Relaxed surfaces of Nb5Se4 (I4/m)

Miller indices refer to the conventional cell with roughly a = 10.0 Å, c = 3.5 Å. A slab's termination, or an adsorbate's site, needn't be the most stable one. Unless it was free, the lattice is the bulk crystal's, which may come from another functional.

A (110) slab with H added as an adsorbate (1 H, 20 Nb and 16 Se atoms), relaxed in r2SCAN with the first 18 atoms held:
37
Lattice="6.8994 0 0 1.7248 7.0303 0 0 0 26.5879" pbc="T T F"
Se 1.725 5.683 6.121
Se 5.175 5.683 6.121
Nb 1.725 0.636 6.603
Nb 5.175 0.636 6.603
Se 3.45 2.609 6.655
Se 6.899 2.609 6.655
Nb 3.45 4.81 8.041
Nb 6.899 4.81 8.041
Nb 1.725 7.007 8.608
Nb 5.175 7.007 8.608
Nb 1.725 2.281 8.802
Nb 5.175 2.281 8.802
Se 1.725 4.666 10.08
Se 5.175 4.666 10.08
Se 3.45 1.622 10.831
Se 6.899 1.622 10.831
Nb 3.45 6.634 10.887
Nb 6.899 6.634 10.887
Nb 3.46 0.42 13.223
Nb 6.885 0.4 13.213
Se 3.451 5.428 13.2
Se 6.903 5.41 13.249
Se 1.721 2.385 14.007
Se 5.176 2.357 13.985
Nb 1.823 4.751 15.187
Nb 5.089 4.755 15.211
Nb 1.728 0.063 15.482
Nb 6.9 7.003 15.531
Nb 3.494 2.243 16.026
Nb 6.841 2.283 16.021
Se 6.903 4.623 17.206
Se 3.445 4.431 17.342
Nb 5.005 6.514 17.52
Nb 1.891 6.509 17.637
Se 5.183 1.325 17.965
Se 1.704 1.534 17.977
H 1.966 6.039 19.386

A (110) slab with S added as an adsorbate (20 Nb, 1 S and 16 Se atoms), relaxed in r2SCAN with the first 18 atoms held:
37
Lattice="6.8994 0 0 1.7248 7.0303 0 0 0 26.5879" pbc="T T F"
Se 1.725 5.683 6.121
Se 5.175 5.683 6.121
Nb 1.725 0.636 6.603
Nb 5.175 0.636 6.603
Se 3.45 2.609 6.655
Se 6.899 2.609 6.655
Nb 3.45 4.81 8.041
Nb 6.899 4.81 8.041
Nb 1.725 7.007 8.608
Nb 5.175 7.007 8.608
Nb 1.725 2.281 8.802
Nb 5.175 2.281 8.802
Se 1.725 4.666 10.08
Se 5.175 4.666 10.08
Se 3.45 1.622 10.831
Se 6.899 1.622 10.831
Nb 3.45 6.634 10.887
Nb 6.899 6.634 10.887
Nb 3.491 0.43 13.239
Se 3.451 5.445 13.182
Se 6.903 5.403 13.222
Nb 6.866 0.433 13.26
Se 5.174 2.389 13.941
Se 1.725 2.362 14.042
Nb 5.095 4.728 15.118
Nb 1.803 4.778 15.154
Nb 1.73 0.021 15.512
Nb 6.901 6.981 15.545
Nb 3.551 2.234 16.009
Nb 6.793 2.216 16.028
Se 3.469 4.458 17.248
Se 6.873 4.628 17.161
Nb 1.88 6.505 17.554
Se 1.721 1.554 17.921
Se 5.166 1.308 17.979
Nb 4.951 6.453 18.002
S 4.916 5.984 20.136

A (110) slab with S added as an adsorbate (20 Nb, 1 S and 16 Se atoms), relaxed in r2SCAN with the first 18 atoms held:
37
Lattice="6.8994 0 0 1.7248 7.0303 0 0 0 26.5879" pbc="T T F"
Se 1.725 5.683 6.121
Se 5.175 5.683 6.121
Nb 1.725 0.636 6.603
Nb 5.175 0.636 6.603
Se 3.45 2.609 6.655
Se 6.899 2.609 6.655
Nb 3.45 4.81 8.041
Nb 6.899 4.81 8.041
Nb 1.725 7.007 8.608
Nb 5.175 7.007 8.608
Nb 1.725 2.281 8.802
Nb 5.175 2.281 8.802
Se 1.725 4.666 10.08
Se 5.175 4.666 10.08
Se 3.45 1.622 10.831
Se 6.899 1.622 10.831
Nb 3.45 6.634 10.887
Nb 6.899 6.634 10.887
Se 6.911 5.399 13.144
Se 3.449 5.483 13.242
Nb 6.82 0.448 13.273
Nb 3.538 0.452 13.274
Se 5.188 2.432 13.892
Se 1.721 2.349 14.054
Nb 1.642 4.765 15.106
Nb 5.256 4.751 15.071
Nb 6.909 7 15.549
Nb 1.719 0.029 15.58
Nb 3.58 2.215 15.99
Nb 6.783 2.286 16.01
Se 3.483 4.551 17.004
Se 6.88 4.719 17.268
Se 1.721 1.729 17.826
Nb 1.96 6.532 17.837
Nb 4.943 6.55 17.85
Se 5.187 1.304 18.006
S 3.45 6.171 19.72

A (110) slab (20 Nb and 16 Se atoms), relaxed in r2SCAN with the first 18 atoms held:
36
Lattice="6.8994 0 0 1.7248 7.0303 0 0 0 26.5879" pbc="T T F"
Se 1.725 5.683 6.121
Se 5.175 5.683 6.121
Nb 1.725 0.636 6.603
Nb 5.175 0.636 6.603
Se 3.45 2.609 6.655
Se 6.899 2.609 6.655
Nb 3.45 4.81 8.041
Nb 6.899 4.81 8.041
Nb 1.725 7.007 8.608
Nb 5.175 7.007 8.608
Nb 1.725 2.281 8.802
Nb 5.175 2.281 8.802
Se 1.725 4.666 10.08
Se 5.175 4.666 10.08
Se 3.45 1.622 10.831
Se 6.899 1.622 10.831
Nb 3.45 6.634 10.887
Nb 6.899 6.634 10.887
Nb 3.464 0.415 13.213
Nb 6.89 0.398 13.197
Se 3.459 5.429 13.229
Se 6.897 5.405 13.273
Se 1.721 2.407 13.988
Se 5.185 2.356 14
Nb 1.823 4.769 15.266
Nb 5.088 4.763 15.269
Nb 1.722 0.079 15.455
Nb 6.907 7.027 15.512
Nb 3.47 2.242 16.007
Nb 6.878 2.279 16.033
Se 6.9 4.581 17.276
Se 3.464 4.383 17.517
Nb 1.901 6.454 17.505
Nb 5.009 6.458 17.498
Se 5.189 1.287 17.959
Se 1.717 1.489 17.973
